Relaxed structures: P-6m2 InSe(0001) on R-3m Bi2Se3(0001)

1 cell of InSe(0001) on 1 of Bi2Se3(0001), with [11-20] along [1-210]; the film is strained by +3.0% and +3.0% in the plane and −2.0% along its normal. The learned potential PET-MAD placed the film on the substrate, for up to three pairs of terminations. DFT then relaxed up to 6 Å on each side of the interface, with the rest of the substrate held and the rest of the film rigid, and the same atoms of each slab alone.

The interface (6 Bi, 8 In and 17 Se atoms), relaxed in r2SCAN+rVV10:
31
Lattice="4.1476 0 0 -2.0738 3.5919 0 0 0 76.8" pbc="T T F"
Se 0.008 0.007 8.76
Bi 2.08 1.204 10.299
Se 0.005 2.398 12.235
Bi 0 0 14.155
Se 2.074 1.197 15.713
Se 0 2.395 18.46
Bi 0 0 20.019
Se 2.074 1.197 21.954
Bi 0 2.395 23.89
Se 0 0 25.448
Se 2.074 1.197 28.195
Bi 0 2.395 29.754
Se 2.067 3.591 31.668
Bi 2.055 1.192 33.596
Se -0.015 2.392 35.141
Se 2.067 1.184 38.021
In 2.069 3.579 39.211
In 2.065 3.575 42.011
Se 2.065 1.181 43.207
Se 2.064 3.57 46.288
In -0.009 2.373 47.49
In -0.009 2.374 50.283
Se 2.065 3.571 51.484
Se 2.063 1.18 54.561
In 2.064 3.574 55.764
In 2.065 3.575 58.558
Se 2.065 1.181 59.758
Se 2.064 3.57 62.84
In -0.009 2.373 64.042
In -0.004 2.381 66.836
Se 2.07 3.579 68.04

The strained slab of P-6m2 InSe(0001) alone (8 In and 8 Se atoms), relaxed in r2SCAN+rVV10:
16
Lattice="4.1476 0 0 -2.0738 3.5919 0 0 0 43.2" pbc="T T F"
Se 2.07 1.188 6.582
In 2.07 3.583 7.785
In 2.065 3.575 10.586
Se 2.065 1.181 11.784
Se 2.064 3.57 14.865
In -0.009 2.373 16.068
In -0.009 2.374 18.861
Se 2.065 3.571 20.061
Se 2.063 1.18 23.139
In 2.064 3.574 24.342
In 2.065 3.575 27.136
Se 2.065 1.181 28.336
Se 2.064 3.57 31.417
In -0.009 2.373 32.62
In -0.004 2.381 35.414
Se 2.07 3.579 36.618
